Relaxed structures: P42/nmc ZrO2(001) on Fm-3m MgS(100)

1 cell of ZrO2(001) on 1 of MgS(100), with [010] along [011]; the film is strained by +1.9% and +1.9% in the plane and −0.5% along its normal. The learned potential PET-MAD placed the film on the substrate, for up to three pairs of terminations. DFT then relaxed up to 6 Å on each side of the interface, with the rest of the substrate held and the rest of the film rigid, and the same atoms of each slab alone.

The interface (7 Mg, 14 O, 7 S and 7 Zr atoms), relaxed in r2SCAN+rVV10:
35
Lattice="3.6629 0 0 0 3.6629 0 0 0 48" pbc="T T F"
S 1.83 1.828 6.526
Mg 3.66 3.662 6.709
Mg 1.831 1.831 9.137
S 3.662 3.66 9.217
Mg 0 0 11.781
S 1.831 1.831 11.781
S 0 0 14.371
Mg 1.831 1.831 14.371
Mg 0 0 16.961
S 1.831 1.831 16.961
S 0.013 0.005 19.546
Mg 1.843 1.837 19.582
Mg 0.027 0.009 22.084
S 1.881 1.843 22.209
O 0.202 0.016 24.052
Zr 0.454 1.809 24.882
O 2.276 2.041 25.78
O 0.455 0.489 26.655
Zr 2.286 0.768 27.592
O 2.3 2.569 28.553
O 0.467 0.757 29.187
Zr 0.45 2.589 30.173
O 2.281 2.59 31.192
O 0.451 0.758 31.74
Zr 2.281 0.756 32.76
O 2.28 2.588 33.78
O 0.446 0.756 34.326
Zr 0.45 2.589 35.346
O 2.281 2.592 36.327
O 0.45 0.757 36.969
Zr 2.278 0.748 37.948
O 2.295 2.581 38.89
O 0.475 0.749 39.666
Zr 0.479 2.58 40.566
O 2.308 2.583 41.483

The strained slab of P42/nmc ZrO2(001) alone (14 O and 7 Zr atoms), relaxed in r2SCAN+rVV10:
21
Lattice="3.6629 0 0 0 3.6629 0 0 0 30.72" pbc="T T F"
O 0.526 3.584 6.607
Zr 0.526 1.685 7.488
O 2.357 1.948 8.353
O 0.525 0.464 9.308
Zr 2.356 0.781 10.23
O 2.361 2.585 11.181
O 0.515 0.78 11.829
Zr 0.467 2.612 12.813
O 2.298 2.612 13.832
O 0.469 0.78 14.38
Zr 2.299 0.778 15.4
O 2.297 2.611 16.42
O 0.463 0.779 16.966
Zr 0.467 2.612 17.985
O 2.299 2.615 18.967
O 0.467 0.779 19.608
Zr 2.296 0.771 20.588
O 2.313 2.604 21.53
O 0.493 0.771 22.305
Zr 0.496 2.603 23.206
O 2.326 2.606 24.123
